Relaxed structures from a DFT study of Mo(CO)6 adsorbed on Si0.5Ge0.5(100)-(2×1), with one H on each dimer atom

They can include metastable forms and reference structures, such as a clean host or a free molecule. Learned potentials proposed many of the starting structures, and made any amorphous part.

A slab (C6Ge28H24MoO6Si28), relaxed in r2SCAN+rVV10 with the first 32 atoms held:
93
Lattice="11.0667 0 0 0 11.0667 0 0 0 32" pbc="T T F"
H 3.598 0.842 5.015
H 9.121 0.841 5.006
H 4.704 1.916 5.021
H 10.257 1.954 5.036
H 0.807 3.582 5.037
H 6.372 3.599 5.017
H 1.93 4.685 5.029
H 7.483 4.721 5.046
H 9.133 6.326 5.044
H 3.584 6.371 5
H 4.724 7.489 5.036
H 10.237 7.505 5.044
H 0.831 9.102 5.049
H 6.342 9.119 5.042
H 1.928 10.234 5.017
H 7.467 10.225 5.018
Ge 2.767 0 5.959
Ge 8.3 0 5.959
Si 0 2.767 5.959
Ge 5.533 2.767 5.959
Ge 2.767 5.533 5.959
Si 8.3 5.533 5.959
Si 0 8.3 5.959
Si 5.533 8.3 5.959
Si 1.383 1.383 7.343
Ge 6.917 1.383 7.343
Si 4.15 4.15 7.343
Ge 9.683 4.15 7.343
Si 1.383 6.917 7.343
Si 6.917 6.917 7.343
Ge 4.15 9.683 7.343
Ge 9.683 9.683 7.343
Si 2.724 2.807 8.674
Si 0.05 5.512 8.703
Ge 5.534 5.533 8.721
Ge 2.753 8.279 8.742
Si 8.258 8.303 8.688
Si 5.549 11.047 8.714
Ge 11.064 0.046 8.76
Ge 8.333 2.74 8.787
Ge 4.117 1.383 9.984
Ge 9.665 6.9 9.985
Si 1.366 4.126 10.135
Si 6.935 4.162 10.06
Si 1.394 9.704 10.057
Si 9.716 1.399 10.231
Ge 4.162 6.919 10.22
Ge 6.907 9.668 10.169
Ge 5.536 2.773 11.362
Si 8.281 5.543 11.357
Ge 11.05 8.326 11.361
Si 2.767 11.059 11.357
Si 0.037 2.764 11.585
Ge 2.728 5.491 11.612
Si 5.537 8.306 11.638
Ge 8.342 11.06 11.636
Si 1.461 1.291 12.829
Si 6.989 6.841 12.84
Si 4.082 9.774 12.834
Ge 6.827 1.434 12.931
Ge 4.224 4.075 12.941
Ge 9.635 4.241 12.855
Ge 1.285 6.986 12.921
Si 9.777 9.607 12.914
Si 4.994 0.454 14.108
Ge 3.268 2.175 14.145
Ge 7.765 3.332 14.141
Si 6.057 5.083 14.107
Si 10.522 6.059 14.133
Ge 8.796 7.781 14.119
Ge 2.27 8.87 14.119
Si 0.517 10.581 14.059
H 5.326 0.042 15.502
H 5.72 5.487 15.503
H 10.858 5.692 15.537
H 0.177 10.983 15.456
H 2.876 2.512 15.591
H 8.163 2.996 15.587
H 8.374 8.127 15.553
H 2.662 8.535 15.567
O 0.15 2.954 15.92
O 8.151 10.948 15.974
C 8.702 0.416 16.821
C 10.697 2.418 16.786
Mo 9.729 1.414 18.289
O 0.93 10.227 18.286
C 0.12 11.031 18.278
C 8.27 2.863 18.352
O 7.461 3.666 18.406
C 8.72 0.365 19.743
C 10.794 2.455 19.708
O 0.324 3.04 20.485
O 8.154 10.844 20.54

A slab (C6Ge28H24MoO6Si28), relaxed in r2SCAN+rVV10 with the first 32 atoms held:
93
Lattice="11.0667 0 0 0 11.0667 0 0 0 32" pbc="T T F"
H 3.598 0.842 5.015
H 9.121 0.841 5.006
H 4.704 1.916 5.021
H 10.257 1.954 5.036
H 0.807 3.582 5.037
H 6.372 3.599 5.017
H 1.93 4.685 5.029
H 7.483 4.721 5.046
H 9.133 6.326 5.044
H 3.584 6.371 5
H 4.724 7.489 5.036
H 10.237 7.505 5.044
H 0.831 9.102 5.049
H 6.342 9.119 5.042
H 1.928 10.234 5.017
H 7.467 10.225 5.018
Ge 2.767 0 5.959
Ge 8.3 0 5.959
Si 0 2.767 5.959
Ge 5.533 2.767 5.959
Ge 2.767 5.533 5.959
Si 8.3 5.533 5.959
Si 0 8.3 5.959
Si 5.533 8.3 5.959
Si 1.383 1.383 7.343
Ge 6.917 1.383 7.343
Si 4.15 4.15 7.343
Ge 9.683 4.15 7.343
Si 1.383 6.917 7.343
Si 6.917 6.917 7.343
Ge 4.15 9.683 7.343
Ge 9.683 9.683 7.343
Si 2.724 2.807 8.675
Si 0.05 5.512 8.703
Ge 5.533 5.534 8.72
Ge 2.754 8.278 8.742
Si 8.258 8.302 8.689
Si 5.549 11.047 8.715
Ge 11.064 0.046 8.76
Ge 8.333 2.74 8.787
Ge 4.116 1.384 9.986
Ge 9.665 6.898 9.987
Si 1.367 4.127 10.137
Si 6.934 4.163 10.058
Si 1.395 9.702 10.055
Si 9.716 1.399 10.23
Ge 4.162 6.919 10.221
Ge 6.906 9.667 10.169
Ge 5.535 2.776 11.362
Si 8.28 5.541 11.358
Ge 11.054 8.324 11.361
Si 2.766 11.057 11.358
Si 0.036 2.764 11.584
Ge 2.729 5.492 11.616
Si 5.537 8.306 11.639
Ge 8.341 11.059 11.634
Si 1.454 1.286 12.828
Si 6.989 6.839 12.841
Si 4.081 9.774 12.836
Ge 6.83 1.438 12.929
Ge 4.229 4.08 12.945
Ge 9.63 4.233 12.855
Ge 1.29 6.989 12.926
Si 9.782 9.609 12.909
Si 5 0.453 14.108
Ge 3.268 2.173 14.131
Si 6.068 5.077 14.111
Si 10.517 6.059 14.118
Ge 8.794 7.788 14.117
Ge 2.265 8.878 14.123
Si 0.51 10.585 14.073
Ge 7.77 3.324 14.159
H 5.346 0.046 15.501
H 5.744 5.486 15.508
H 10.854 5.667 15.518
H 0.169 10.971 15.473
H 2.851 2.515 15.571
H 8.149 2.987 15.609
H 8.376 8.152 15.55
H 2.66 8.556 15.572
O 2.915 5.688 15.886
O 10.896 2.629 16.079
C 2.398 5.185 16.773
C 0.388 3.195 16.899
Mo 1.429 4.25 18.319
C 11.054 5.716 18.319
O 10.258 6.534 18.337
O 3.688 1.988 18.425
C 2.88 2.793 18.375
C 2.504 5.341 19.691
C 0.42 3.281 19.828
O 3.104 5.952 20.446
O 10.924 2.741 20.66

A slab (C6Ge28H24MoO6Si28), relaxed in r2SCAN+rVV10 with the first 32 atoms held:
93
Lattice="11.0667 0 0 0 11.0667 0 0 0 32" pbc="T T F"
H 3.598 0.842 5.015
H 9.121 0.841 5.006
H 4.704 1.916 5.021
H 10.257 1.954 5.036
H 0.807 3.582 5.037
H 6.372 3.599 5.017
H 1.93 4.685 5.029
H 7.483 4.721 5.046
H 9.133 6.326 5.044
H 3.584 6.371 5
H 4.724 7.489 5.036
H 10.237 7.505 5.044
H 0.831 9.102 5.049
H 6.342 9.119 5.042
H 1.928 10.234 5.017
H 7.467 10.225 5.018
Ge 2.767 0 5.959
Ge 8.3 0 5.959
Si 0 2.767 5.959
Ge 5.533 2.767 5.959
Ge 2.767 5.533 5.959
Si 8.3 5.533 5.959
Si 0 8.3 5.959
Si 5.533 8.3 5.959
Si 1.383 1.383 7.343
Ge 6.917 1.383 7.343
Si 4.15 4.15 7.343
Ge 9.683 4.15 7.343
Si 1.383 6.917 7.343
Si 6.917 6.917 7.343
Ge 4.15 9.683 7.343
Ge 9.683 9.683 7.343
Si 2.725 2.806 8.675
Si 0.049 5.513 8.703
Ge 5.534 5.535 8.72
Ge 2.754 8.278 8.741
Si 8.257 8.303 8.689
Si 5.55 11.046 8.715
Ge 11.064 0.045 8.76
Ge 8.332 2.74 8.786
Ge 4.119 1.382 9.985
Ge 9.663 6.901 9.987
Si 1.367 4.128 10.134
Si 6.934 4.164 10.058
Si 1.396 9.702 10.055
Si 9.714 1.397 10.229
Ge 4.165 6.921 10.221
Ge 6.905 9.665 10.172
Ge 5.537 2.774 11.361
Si 8.278 5.544 11.359
Ge 11.052 8.327 11.361
Si 2.769 11.055 11.357
Si 0.036 2.764 11.577
Ge 2.731 5.494 11.611
Si 5.538 8.306 11.647
Ge 8.34 11.057 11.637
Si 1.457 1.288 12.818
Ge 9.633 4.236 12.847
Si 4.079 9.772 12.843
Ge 6.832 1.44 12.931
Ge 4.227 4.078 12.939
Si 6.986 6.836 12.851
Ge 1.289 6.988 12.921
Si 9.783 9.612 12.913
Si 4.986 0.47 14.094
Ge 3.252 2.187 14.139
Si 6.067 5.066 14.112
Si 10.533 6.044 14.128
Ge 8.811 7.774 14.107
Ge 2.257 8.878 14.124
Si 0.511 10.594 14.07
Ge 7.779 3.324 14.156
H 5.334 0.07 15.488
H 5.726 5.442 15.514
H 10.867 5.653 15.529
H 8.4 8.138 15.541
H 0.189 11.003 15.468
H 2.833 2.523 15.579
H 8.184 3.005 15.603
H 2.625 8.542 15.576
O 5.38 8.145 15.945
O 8.437 0.176 15.973
C 5.909 8.682 16.804
C 7.889 10.707 16.821
C 5.389 0.05 18.286
O 4.557 0.831 18.293
C 8.358 8.271 18.344
Mo 6.879 9.7 18.295
O 9.175 7.475 18.386
C 5.85 8.646 19.73
C 7.871 10.772 19.745
O 8.421 0.308 20.543
O 5.278 8.055 20.521

A slab (C6Ge28H24MoO6Si28), relaxed in r2SCAN+rVV10 with the first 32 atoms held:
93
Lattice="11.0667 0 0 0 11.0667 0 0 0 32" pbc="T T F"
H 3.598 0.842 5.015
H 9.121 0.841 5.006
H 4.704 1.916 5.021
H 10.257 1.954 5.036
H 0.807 3.582 5.037
H 6.372 3.599 5.017
H 1.93 4.685 5.029
H 7.483 4.721 5.046
H 9.133 6.326 5.044
H 3.584 6.371 5
H 4.724 7.489 5.036
H 10.237 7.505 5.044
H 0.831 9.102 5.049
H 6.342 9.119 5.042
H 1.928 10.234 5.017
H 7.467 10.225 5.018
Ge 2.767 0 5.959
Ge 8.3 0 5.959
Si 0 2.767 5.959
Ge 5.533 2.767 5.959
Ge 2.767 5.533 5.959
Si 8.3 5.533 5.959
Si 0 8.3 5.959
Si 5.533 8.3 5.959
Si 1.383 1.383 7.343
Ge 6.917 1.383 7.343
Si 4.15 4.15 7.343
Ge 9.683 4.15 7.343
Si 1.383 6.917 7.343
Si 6.917 6.917 7.343
Ge 4.15 9.683 7.343
Ge 9.683 9.683 7.343
Si 2.724 2.806 8.675
Si 0.049 5.514 8.703
Ge 5.533 5.535 8.72
Ge 2.754 8.279 8.742
Si 8.257 8.304 8.689
Si 5.55 11.046 8.715
Ge 11.063 0.046 8.76
Ge 8.332 2.741 8.787
Ge 4.118 1.383 9.985
Ge 9.663 6.901 9.988
Si 1.367 4.129 10.134
Si 6.934 4.166 10.058
Si 1.395 9.703 10.055
Si 9.714 1.398 10.229
Ge 4.164 6.922 10.221
Ge 6.904 9.666 10.172
Ge 5.536 2.776 11.361
Si 8.277 5.546 11.36
Ge 11.051 8.328 11.362
Si 2.768 11.056 11.357
Si 0.035 2.765 11.577
Ge 2.729 5.495 11.611
Si 5.537 8.307 11.647
Ge 8.339 11.059 11.636
Si 1.455 1.29 12.818
Ge 9.632 4.237 12.848
Si 4.077 9.774 12.843
Ge 6.832 1.442 12.93
Ge 4.226 4.08 12.939
Si 6.985 6.838 12.852
Ge 1.287 6.989 12.922
Si 9.781 9.613 12.914
Si 4.984 0.473 14.092
Ge 3.25 2.189 14.139
Si 6.065 5.069 14.112
Si 10.531 6.046 14.129
Ge 8.809 7.776 14.109
Ge 2.256 8.881 14.124
Si 0.509 10.596 14.07
Ge 7.777 3.327 14.156
H 5.334 0.075 15.485
H 5.723 5.444 15.514
H 10.864 5.655 15.53
H 8.4 8.141 15.544
H 0.185 11.005 15.468
H 2.831 2.525 15.578
H 8.181 3.008 15.603
H 2.623 8.545 15.577
O 5.387 8.165 15.908
O 8.441 0.202 16.016
C 5.894 8.705 16.778
C 7.873 10.733 16.851
O 4.512 0.864 18.246
C 5.338 0.077 18.255
Mo 6.824 9.722 18.296
O 9.131 7.512 18.436
C 8.307 8.3 18.378
C 5.748 8.663 19.692
C 7.772 10.791 19.777
O 5.146 8.069 20.458
O 8.297 0.327 20.591
